Relaxed crystal structures

CsTiBO4 (F-43m), relaxed in r2SCAN:
{"group": "F-43m", "cell": {"a": 7.607}, "sites": [["Cs", "4b", 0.5, 0.5, 0.5], ["B", "4c", 0.25, 0.25, 0.25], ["Ti", "4a", 0, 0, 0], ["O", "16e", 0.1376, 0.1376, 0.1376]]}

Cs2AlTi2BO8 (I-42d), relaxed in r2SCAN:
{"group": "I-42d", "cell": {"a": 7.908, "c": 15.7}, "sites": [["Cs", "8d", 0.7491, 0.25, 0.125], ["Ti", "8d", 0.2772, 0.25, 0.125], ["Al", "4a", 0, 0, 0], ["B", "4b", 0, 0, 0.5], ["O", "16e", 0.1425, 0.1141, 0.0627], ["O", "16e", 0.4055, 0.3797, 0.0547]]}

Cs4Ti3SiB4O16 (I-42m), relaxed in r2SCAN:
{"group": "I-42m", "cell": {"a": 7.499, "c": 15.009}, "sites": [["Cs", "4c", 0, 0.5, 0], ["Cs", "4e", 0, 0, 0.2538], ["Si", "2a", 0, 0, 0], ["Ti", "2b", 0, 0, 0.5], ["Ti", "4d", 0, 0.5, 0.25], ["B", "8i", 0.2393, 0.2393, 0.1208], ["O", "8i", 0.1259, 0.1259, 0.0626], ["O", "8i", 0.3568, 0.3568, 0.0664], ["O", "16j", 0.1266, 0.3526, 0.1786]]}

Cs4Al3Ti4BO16 (I-42m), relaxed in r2SCAN:
{"group": "I-42m", "cell": {"a": 8.043, "c": 16.083}, "sites": [["Cs", "8i", 0.2523, 0.2523, 0.377], ["B", "2a", 0, 0, 0], ["Al", "2b", 0, 0, 0.5], ["Al", "4d", 0, 0.5, 0.25], ["Ti", "8i", 0.2358, 0.2358, 0.1196], ["O", "8i", 0.1069, 0.1069, 0.0527], ["O", "8i", 0.3715, 0.3715, 0.0603], ["O", "16j", 0.1055, 0.3604, 0.186]]}

Cs3Al3Ti4SiO16 (P-42m), relaxed in r2SCAN:
{"group": "P-42m", "cell": {"a": 8.128, "c": 8.167}, "sites": [["Cs", "2e", 0.5, 0, 0], ["Cs", "1b", 0.5, 0.5, 0.5], ["Si", "1a", 0, 0, 0], ["Al", "1d", 0.5, 0.5, 0], ["Al", "2f", 0.5, 0, 0.5], ["Ti", "4n", 0.2455, 0.2455, 0.2499], ["O", "4n", 0.117, 0.117, 0.1118], ["O", "4n", 0.3733, 0.3733, 0.1212], ["O", "8o", 0.1251, 0.3807, 0.3723]]}

Cs2AlTi2BO8 (Pna21), relaxed in r2SCAN:
{"group": "Pna2_1", "cell": {"a": 9.631, "b": 11.162, "c": 8.96}, "sites": [["Cs", "4a", 0.7379, 0.133, 0.1666], ["Cs", "4a", 0.7545, 0.616, 0.16], ["B", "4a", 0.0803, 0.1252, -0.0037], ["Al", "4a", 0.0885, 0.6201, 0.9927], ["Ti", "4a", 0.0668, 0.1116, 0.3612], ["Ti", "4a", 0.0977, 0.6409, 0.3887], ["O", "4a", 0.0682, 0.1132, 0.1605], ["O", "4a", 0.0341, 0.0134, 0.9264], ["O", "4a", -0.0057, 0.2269, 0.9482], ["O", "4a", 0.2271, 0.1473, 0.9587], ["O", "4a", 0.0996, 0.6347, 0.1874], ["O", "4a", 0.9867, 0.4938, 0.9551], ["O", "4a", 0.0106, 0.7494, 0.9231], ["O", "4a", 0.2552, 0.599, 0.9217]]}
